Relaxed structures: GaAs0.25Sb0.75/GaAs on In0.3125Ga0.6875As(001)

Each layer is strained to the substrate's lattice, and an alloy is one quasirandom cell.

A superlattice of the two layers (As30Ga48Sb18), relaxed in r2SCAN:
96
Lattice="8.184 0 0 0 8.184 0 0 0 35.1048" pbc="T T T"
Ga 0.004 4.098 0.657
Ga 4.086 4.069 0.703
Ga 4.004 0.023 0.793
Ga 0.078 8.181 0.753
As 2.021 0.024 2.264
Sb 6.153 0.014 2.282
Sb 2.024 4.087 2.269
Sb 6.159 4.073 2.267
Ga 2.039 6.243 3.73
Ga 1.961 1.964 3.794
Ga 6.136 6.133 3.827
Ga 6.242 2.045 3.888
As 0.029 2.027 5.332
Sb 4.079 2.032 5.33
Sb 0.02 6.15 5.374
Sb 4.065 6.152 5.375
Ga 0.019 3.972 6.838
Ga 4.094 0.026 6.948
Ga 0.002 0.114 6.86
Ga 4.076 4.065 6.929
Sb 2.027 0.057 8.491
Sb 6.16 0.058 8.49
Sb 2.025 4.027 8.494
Sb 6.159 4.031 8.488
Ga 2.03 6.135 9.977
Ga 6.153 6.149 9.997
Ga 2.045 2.04 10.177
Ga 6.136 2.028 10.194
As 0.013 2.021 11.581
As 4.075 2.023 11.582
Sb 0.013 6.154 11.578
Sb 4.078 6.153 11.575
Ga 0 3.99 13.012
Ga 4.09 3.976 13.037
Ga 0.078 0.095 13.103
Ga 4.002 0.11 13.121
As 2.025 0.078 14.602
Sb 6.147 0.063 14.624
Sb 6.153 4.025 14.617
Sb 2.03 4.051 14.608
Ga 2.044 6.253 16.014
Ga 6.132 6.136 16.113
Ga 1.957 1.97 16.188
Ga 6.244 2.043 16.296
Sb 0.023 6.155 17.65
As 0.034 2.026 17.731
Sb 4.074 2.026 17.718
Sb 4.063 6.161 17.665
Ga 0.004 0.066 19.208
Ga 0.03 4.022 19.174
Ga 4.065 4.101 19.257
Ga 4.093 8.177 19.302
As 2.026 0.009 20.638
As 6.161 0.01 20.629
As 2.028 4.082 20.633
As 6.158 4.084 20.582
Ga 2.044 2.046 22.027
Ga 6.141 2.057 22.005
Ga 2.024 6.138 22.005
Ga 6.162 6.129 21.986
As 4.097 2.049 23.39
As 8.18 2.05 23.398
As 4.097 6.135 23.36
As 8.181 6.135 23.401
Ga 8.181 0.001 24.775
Ga -0.001 4.091 24.779
Ga 4.093 4.098 24.765
Ga 4.095 8.179 24.762
As 2.049 4.094 26.152
As 6.135 4.094 26.153
As 2.049 8.183 26.152
As 6.135 8.183 26.153
Ga 2.048 2.049 27.536
Ga 6.136 2.047 27.532
Ga 2.047 6.136 27.538
Ga 6.137 6.137 27.534
As 4.095 2.049 28.917
As 8.181 2.05 28.918
As 4.095 6.135 28.915
As 8.181 6.135 28.915
Ga 4.092 0 30.287
Ga 4.1 4.093 30.303
Ga 8.175 4.095 30.308
Ga -0.001 8.182 30.291
As 2.049 4.096 31.672
As 6.134 4.096 31.714
As 2.05 8.18 31.663
As 6.134 8.183 31.67
Ga 2.046 2.044 33.033
Ga 6.136 2.023 33.072
Ga 2.057 6.141 33.054
Ga 6.128 6.165 33.086
As 0.018 2.025 34.433
As 4.07 2.024 34.44
As 0.018 6.162 34.432
As 4.074 6.158 34.482
